Relaxed structures: F-43m BeTe(110) on Pm-3m Mg3NF3(100)

3 cells of BeTe(110) on 4 of Mg3NF3(100), with [001] along [011]; the film is strained by +4.8% and −1.2% in the plane and −1.1% along its normal. The learned potential PET-MAD placed the film on the substrate, for up to three pairs of terminations. DFT then relaxed up to 6 Å on each side of the interface, with the rest of the substrate held and the rest of the film rigid, and the same atoms of each slab alone.

The interface (30 Be, 60 F, 60 Mg, 20 N and 30 Te atoms), relaxed in r2SCAN+rVV10:
200
Lattice="4.1812 4.1812 0 -8.3625 8.3625 0 0 0 53.76" pbc="T T F"
F -0.005 2.088 7.013
F -2.097 4.179 7.012
F 2.084 4.179 7.012
F -4.186 6.27 7.013
F -0.005 6.27 7.013
F -6.278 8.361 7.012
F -2.097 8.361 7.012
F -4.186 10.451 7.013
Mg 2.087 2.087 7.082
Mg -2.095 6.268 7.082
Mg 2.087 6.268 7.082
Mg -2.095 10.449 7.082
Mg -0.003 2.087 9.11
N 2.087 2.088 9.135
Mg -2.096 4.179 9.108
F -0.004 4.179 9.147
Mg 2.085 4.179 9.108
F 4.178 4.179 9.147
Mg -4.185 6.269 9.11
N -2.094 6.269 9.135
Mg -0.004 6.269 9.11
N 2.087 6.269 9.135
Mg -6.277 8.36 9.108
F -4.185 8.361 9.147
Mg -2.096 8.36 9.108
F -0.004 8.361 9.147
Mg -4.185 10.45 9.11
N -2.094 10.451 9.135
F -0.002 2.089 11.227
Mg 2.089 2.089 11.226
F -2.094 4.18 11.227
F 2.087 4.18 11.227
F -4.183 6.271 11.227
Mg -2.092 6.271 11.226
F -0.002 6.271 11.227
Mg 2.089 6.271 11.226
F -6.276 8.361 11.227
F -2.094 8.361 11.227
F -4.183 10.452 11.227
Mg -2.092 10.452 11.226
F 0 0 13.322
N -2.091 2.091 13.322
Mg 0 2.091 13.322
N 2.091 2.091 13.322
F -4.181 4.181 13.322
Mg -2.091 4.181 13.322
F 0 4.181 13.322
Mg 2.091 4.181 13.322
N -6.272 6.272 13.322
Mg -4.181 6.272 13.322
N -2.091 6.272 13.322
Mg 0 6.272 13.322
Mg -6.272 8.363 13.322
F -4.181 8.363 13.322
Mg -2.091 8.363 13.322
Mg -4.181 10.453 13.322
Mg -2.091 2.091 15.413
F 0 2.091 15.413
Mg 2.091 2.091 15.413
F -2.091 4.181 15.413
F 2.091 4.181 15.413
Mg -6.272 6.272 15.413
F -4.181 6.272 15.413
Mg -2.091 6.272 15.413
F 0 6.272 15.413
F -6.272 8.363 15.413
F -2.091 8.363 15.413
F -4.181 10.453 15.413
F 0 0 17.504
N -2.091 2.091 17.504
Mg 0 2.091 17.504
N 2.091 2.091 17.504
F -4.181 4.181 17.504
Mg -2.091 4.181 17.504
F 0 4.181 17.504
Mg 2.091 4.181 17.504
N -6.272 6.272 17.504
Mg -4.181 6.272 17.504
N -2.091 6.272 17.504
Mg 0 6.272 17.504
Mg -6.272 8.363 17.504
F -4.181 8.363 17.504
Mg -2.091 8.363 17.504
Mg -4.181 10.453 17.504
Mg -2.091 2.091 19.594
F 0 2.091 19.594
Mg 2.091 2.091 19.594
F -2.091 4.181 19.594
F 2.091 4.181 19.594
Mg -6.272 6.272 19.594
F -4.181 6.272 19.594
Mg -2.091 6.272 19.594
F 0 6.272 19.594
F -6.272 8.363 19.594
F -2.091 8.363 19.594
F -4.181 10.453 19.594
N -2.101 2.104 21.696
Mg 0.001 2.09 21.684
N 2.089 2.088 21.667
F -4.181 4.181 21.718
Mg -2.092 4.186 21.701
F -0.008 4.19 21.698
Mg 2.092 4.18 21.686
F 4.181 4.18 21.659
N -6.258 6.261 21.696
Mg -4.177 6.271 21.701
N -2.093 6.269 21.708
Mg -0.005 6.273 21.707
Mg -6.272 8.363 21.684
F -4.172 8.354 21.698
Mg -2.089 8.358 21.708
Mg -4.182 10.453 21.687
F -0.004 2.087 23.746
F 2.095 4.184 23.729
F -6.275 8.358 23.747
F -4.177 10.456 23.73
Mg -2.055 2.089 23.785
Mg 2.071 2.07 23.752
Mg -6.271 6.307 23.787
Mg -2.103 6.259 23.825
F -2.106 4.236 23.881
F -4.125 6.257 23.883
F -0.063 6.294 23.852
F -2.069 8.299 23.854
N 2.1 2.099 25.799
Mg 2.11 4.158 25.821
N 2.114 6.218 25.84
Mg -4.204 10.471 25.823
N -2.143 10.476 25.843
F -0.003 4.191 25.854
Mg 0.085 6.243 25.916
F -4.17 8.358 25.863
Mg -2.117 8.445 25.918
Mg 0.021 2.068 25.955
Mg -2.052 4.068 26.02
F 4.179 4.179 25.971
Mg -4.292 6.309 26.024
Mg -6.295 8.383 25.959
F -4.167 4.194 26.077
N -2.059 6.299 26.153
Be -2.16 6.191 27.737
Te -1.274 4.247 28.916
Te -4.098 7.067 28.921
Te -6.869 9.832 29.003
Be 0.966 3.737 29.478
Be -4.603 9.307 29.481
Te -0.549 7.79 30.798
Te 2.261 5.068 30.943
Te -3.271 10.599 30.946
Be -2.368 3.352 30.96
Be -4.987 5.97 30.964
Be -7.871 8.829 31
Be -1.525 6.811 32.828
Be 1.19 3.979 32.921
Te -1.227 4.347 32.896
Te -3.99 7.112 32.898
Be -4.36 9.528 32.922
Te -6.798 9.902 32.923
Be -2.265 3.285 34.865
Te 2.265 5.027 34.865
Be -5.053 6.072 34.865
Te -0.523 7.814 34.865
Be -7.84 8.86 34.865
Te -3.31 10.602 34.865
Be 1.219 3.982 36.839
Te -1.22 4.33 36.839
Be -1.568 6.769 36.839
Te -4.007 7.118 36.839
Be -4.356 9.557 36.839
Te -6.795 9.905 36.839
Be -2.265 3.285 38.813
Te 2.265 5.027 38.813
Be -5.053 6.072 38.813
Te -0.523 7.814 38.813
Be -7.84 8.86 38.813
Te -3.31 10.602 38.813
Be 1.219 3.982 40.786
Te -1.22 4.33 40.786
Be -1.568 6.769 40.786
Te -4.007 7.118 40.786
Be -4.356 9.557 40.786
Te -6.795 9.905 40.786
Be -2.271 3.283 42.74
Be -5.058 6.071 42.74
Be -7.846 8.858 42.74
Te 2.257 5.022 42.753
Te -0.53 7.81 42.753
Te -3.318 10.597 42.753
Te -1.214 4.342 44.711
Te -4.001 7.13 44.711
Te -6.789 9.917 44.711
Be 1.221 3.991 44.768
Be -1.567 6.778 44.768
Be -4.354 9.566 44.768
Be -2.554 2.999 46.162
Be -5.342 5.787 46.162
Be -8.129 8.574 46.162
Te 2.206 4.973 46.788
Te -0.581 7.76 46.788
Te -3.369 10.548 46.788

The strained slab of F-43m BeTe(110) alone (30 Be and 30 Te atoms), relaxed in r2SCAN+rVV10:
60
Lattice="4.1812 4.1812 0 -8.3625 8.3625 0 0 0 32" pbc="T T F"
Te -1.278 4.27 7.038
Te -4.067 7.056 7.038
Te -6.854 9.845 7.038
Be 0.929 3.69 7.664
Be -1.858 6.478 7.664
Be -4.647 9.263 7.664
Be -2.264 3.289 9.06
Te 2.271 5.034 9.116
Be -5.053 6.076 9.059
Te -0.518 7.821 9.116
Be -7.839 8.863 9.059
Te -3.306 10.607 9.116
Be 1.213 3.974 11.086
Te -1.227 4.32 11.074
Be -1.575 6.761 11.088
Te -4.015 7.108 11.073
Be -4.362 9.548 11.088
Te -6.802 9.895 11.073
Be -2.264 3.28 13.04
Te 2.265 5.023 13.04
Be -5.052 6.068 13.04
Te -0.522 7.81 13.04
Be -7.839 8.855 13.04
Te -3.31 10.598 13.04
Be 1.22 3.977 15.014
Te -1.219 4.326 15.014
Be -1.568 6.765 15.014
Te -4.007 7.113 15.014
Be -4.355 9.552 15.014
Te -6.794 9.901 15.014
Be -2.264 3.28 16.987
Te 2.265 5.023 16.987
Be -5.052 6.068 16.987
Te -0.522 7.81 16.987
Be -7.839 8.855 16.987
Te -3.31 10.598 16.987
Be 1.22 3.977 18.961
Te -1.219 4.326 18.961
Be -1.568 6.765 18.961
Te -4.007 7.113 18.961
Be -4.355 9.552 18.961
Te -6.794 9.901 18.961
Be -2.27 3.279 20.915
Te 2.258 5.018 20.928
Be -5.058 6.066 20.915
Te -0.53 7.806 20.928
Be -7.845 8.854 20.915
Te -3.317 10.593 20.928
Be 1.221 3.986 22.942
Te -1.213 4.338 22.885
Be -1.566 6.774 22.942
Te -4 7.125 22.885
Be -4.354 9.561 22.942
Te -6.788 9.913 22.885
Be -2.554 2.995 24.337
Be -5.341 5.783 24.337
Be -8.129 8.57 24.337
Te 2.207 4.968 24.962
Te -0.58 7.756 24.962
Te -3.368 10.543 24.962

The interface (30 Be, 60 F, 60 Mg, 20 N and 30 Te atoms), relaxed in r2SCAN+rVV10:
200
Lattice="4.1812 4.1812 0 -8.3625 8.3625 0 0 0 53.76" pbc="T T F"
F -0.005 4.178 6.888
F 4.177 4.178 6.888
F -4.186 8.36 6.888
F -0.005 8.36 6.888
Mg -0.005 2.087 7.098
N 2.085 2.088 7.137
Mg -2.096 4.178 7.099
Mg 2.085 4.178 7.099
Mg -4.186 6.269 7.098
N -2.096 6.269 7.137
Mg -0.005 6.269 7.098
N 2.085 6.269 7.137
Mg -6.277 8.359 7.099
Mg -2.096 8.359 7.099
Mg -4.186 10.45 7.098
N -2.096 10.45 7.137
F -0.003 2.087 9.236
Mg 2.087 2.088 9.229
F -2.096 4.179 9.236
F 2.086 4.179 9.236
F -4.184 6.269 9.236
Mg -2.095 6.269 9.229
F -0.003 6.269 9.236
Mg 2.086 6.269 9.229
F -6.277 8.36 9.236
F -2.095 8.36 9.236
F -4.184 10.45 9.236
Mg -2.095 10.45 9.229
F 0 0 11.342
Mg -0.001 2.089 11.331
N 2.09 2.09 11.338
F -4.182 4.181 11.342
Mg -2.091 4.18 11.33
F 0 4.181 11.342
Mg 2.09 4.18 11.33
Mg -4.182 6.27 11.331
N -2.091 6.271 11.338
Mg -0.001 6.27 11.331
N 2.09 6.271 11.338
Mg -6.272 8.361 11.33
F -4.182 8.362 11.342
Mg -2.091 8.361 11.33
Mg -4.182 10.451 11.331
N -2.091 10.452 11.338
Mg -2.091 2.091 13.433
F 0 2.091 13.433
Mg 2.091 2.091 13.433
F -2.091 4.181 13.433
F 2.091 4.181 13.433
Mg -6.272 6.272 13.433
F -4.181 6.272 13.433
Mg -2.091 6.272 13.433
F 0 6.272 13.433
F -6.272 8.363 13.433
F -2.091 8.363 13.433
F -4.181 10.453 13.433
F 0 0 15.523
N -2.091 2.091 15.523
Mg 0 2.091 15.523
N 2.091 2.091 15.523
F -4.181 4.181 15.523
Mg -2.091 4.181 15.523
F 0 4.181 15.523
Mg 2.091 4.181 15.523
N -6.272 6.272 15.523
Mg -4.181 6.272 15.523
N -2.091 6.272 15.523
Mg 0 6.272 15.523
Mg -6.272 8.363 15.523
F -4.181 8.363 15.523
Mg -2.091 8.363 15.523
Mg -4.181 10.453 15.523
Mg -2.091 2.091 17.614
F 0 2.091 17.614
Mg 2.091 2.091 17.614
F -2.091 4.181 17.614
F 2.091 4.181 17.614
Mg -6.272 6.272 17.614
F -4.181 6.272 17.614
Mg -2.091 6.272 17.614
F 0 6.272 17.614
F -6.272 8.363 17.614
F -2.091 8.363 17.614
F -4.181 10.453 17.614
F 0 0 19.704
N -2.091 2.091 19.704
Mg 0 2.091 19.704
N 2.091 2.091 19.704
F -4.181 4.181 19.704
Mg -2.091 4.181 19.704
F 0 4.181 19.704
Mg 2.091 4.181 19.704
N -6.272 6.272 19.704
Mg -4.181 6.272 19.704
N -2.091 6.272 19.704
Mg 0 6.272 19.704
Mg -6.272 8.363 19.704
F -4.181 8.363 19.704
Mg -2.091 8.363 19.704
Mg -4.181 10.453 19.704
F 0.006 2.087 21.799
F -2.094 4.187 21.799
F 2.092 4.173 21.799
F -4.184 6.275 21.812
Mg -2.095 6.279 21.805
F -0.008 6.274 21.799
Mg 2.087 6.269 21.793
F -6.269 8.36 21.812
F -2.095 8.363 21.812
Mg -6.265 10.448 21.805
F -4.18 10.449 21.812
Mg -2.094 10.45 21.81
Mg -0.003 2.089 23.896
N 2.09 2.09 23.906
Mg -2.093 4.178 23.896
F -0.002 4.179 23.873
Mg 2.088 4.179 23.906
Mg -4.181 6.269 23.928
N -2.092 6.271 23.907
Mg -0.002 6.27 23.906
N 2.087 6.268 23.863
Mg -6.275 8.363 23.927
F -4.183 8.361 23.919
Mg -2.091 8.359 23.938
F -0.004 8.362 23.889
Mg -4.185 10.453 23.938
N -2.094 10.45 23.909
F -4.182 12.54 23.889
Mg -2.085 2.096 25.895
F -0.036 2.089 25.984
Mg 2.055 2.094 25.964
F -2.092 4.146 25.984
F 2.084 4.212 26.013
Mg -2.088 6.237 25.965
Mg -6.263 6.28 25.952
F -4.184 6.255 26.039
F 0.031 6.266 26.013
F -6.289 8.36 26.039
F -2.077 8.364 26.072
F -4.18 10.467 26.072
Te -4.168 8.382 28.946
Te 1.446 2.815 29.005
Te -1.371 5.633 29.006
Be 0.856 5.043 29.547
Be -1.948 7.861 29.562
Be -4.688 10.602 29.562
Be 0.43 1.806 30.996
Te -2.002 2.185 31.023
Be -2.381 4.617 30.997
Te -4.797 4.988 31.038
Be -5.122 7.427 30.992
Te -7.561 7.752 31.038
Te 1.459 2.857 32.997
Be 1.111 5.298 33.011
Te -1.33 5.646 32.997
Be -1.673 8.091 33.014
Te -4.11 8.439 33.009
Be -4.458 10.876 33.014
Be 0.42 1.819 34.973
Te -2.019 2.167 34.973
Be -2.368 4.606 34.973
Te -4.807 4.955 34.973
Be -5.155 7.394 34.973
Te -7.594 7.742 34.973
Te 1.465 2.864 36.946
Be 1.117 5.303 36.946
Te -1.322 5.651 36.946
Be -1.671 8.09 36.946
Te -4.11 8.439 36.946
Be -4.458 10.878 36.946
Be 0.42 1.819 38.92
Te -2.019 2.167 38.92
Be -2.368 4.606 38.92
Te -4.807 4.955 38.92
Be -5.155 7.394 38.92
Te -7.594 7.742 38.92
Te 1.465 2.864 40.894
Be 1.117 5.303 40.894
Te -1.322 5.651 40.894
Be -1.671 8.09 40.894
Te -4.11 8.439 40.894
Be -4.458 10.878 40.894
Be 0.414 1.817 42.847
Be -2.373 4.605 42.847
Be -5.161 7.392 42.847
Te -2.026 2.163 42.861
Te -4.814 4.95 42.861
Te -7.601 7.738 42.861
Te 1.471 2.876 44.818
Te -1.316 5.664 44.818
Te -4.104 8.451 44.818
Be 1.118 5.312 44.875
Be -1.669 8.1 44.875
Be -4.457 10.887 44.875
Be 0.13 1.533 46.27
Be -2.657 4.321 46.27
Be -5.444 7.108 46.27
Te -2.077 2.113 46.895
Te -4.865 4.9 46.895
Te -7.652 7.688 46.895
